Relaxed structures: P-3m1 CaMg2As2(0001) on P63/mmc MoSe2(0001)

4 cells of CaMg2As2(0001) on 7 of MoSe2(0001), with [2-1-10] along [5-4-10]; the film is strained by +1.0% and +1.0% in the plane and −0.5% along its normal. The learned potential PET-MAD placed the film on the substrate, for up to three pairs of terminations. DFT then relaxed up to 6 Å on each side of the interface, with the rest of the substrate held and the rest of the film rigid, and the same atoms of each slab alone.

The strained slab of P-3m1 CaMg2As2(0001) alone (24 As, 12 Ca and 24 Mg atoms), relaxed in r2SCAN+rVV10:
60
Lattice="-1.655 8.5995 0 -6.6199 -5.733 0 0 0 32" pbc="T T F"
Mg -5.728 -3.276 6.558
Mg -2.419 -0.409 6.558
Mg -6.557 1.024 6.558
Mg -3.245 3.89 6.558
As -4.901 -0.888 7.158
As -1.59 1.978 7.158
As -5.727 3.412 7.157
As -2.419 6.279 7.158
Ca -6.552 -5.665 8.977
Ca -3.239 -2.799 8.978
Ca -7.376 -1.366 8.978
Ca -4.069 1.501 8.978
As -5.72 -3.276 10.71
As -2.411 -0.41 10.71
As -6.548 1.023 10.71
As -3.238 3.89 10.71
Mg -4.892 -0.887 11.521
Mg -1.582 1.979 11.521
Mg -5.72 3.413 11.521
Mg -2.41 6.279 11.521
Mg -5.72 -3.277 13.421
Mg -2.41 -0.41 13.421
Mg -6.547 1.023 13.421
Mg -3.237 3.889 13.421
As -4.892 -0.888 14.233
As -1.582 1.978 14.233
As -5.72 3.412 14.233
As -2.41 6.278 14.233
Ca -6.547 -5.666 16.003
Ca -3.237 -2.799 16.003
Ca -7.375 -1.366 16.003
Ca -4.065 1.5 16.003
As -5.72 -3.276 17.772
As -2.41 -0.41 17.772
As -6.547 1.024 17.772
As -3.237 3.89 17.772
Mg -4.892 -0.887 18.584
Mg -1.582 1.979 18.584
Mg -5.72 3.413 18.584
Mg -2.41 6.279 18.584
Mg -5.72 -3.277 20.484
Mg -2.41 -0.41 20.484
Mg -6.547 1.023 20.484
Mg -3.237 3.889 20.484
As -4.892 -0.889 21.295
As -1.582 1.977 21.295
As -5.719 3.411 21.295
As -2.409 6.277 21.295
Ca -6.542 -5.663 23.025
Ca -3.232 -2.797 23.025
Ca -7.37 -1.363 23.025
Ca -4.06 1.503 23.025
As -5.719 -3.276 24.85
As -2.409 -0.409 24.85
As -6.546 1.024 24.85
As -3.236 3.891 24.85
Mg -4.893 -0.885 25.442
Mg -1.583 1.982 25.442
Mg -5.72 3.415 25.442
Mg -2.41 6.282 25.442
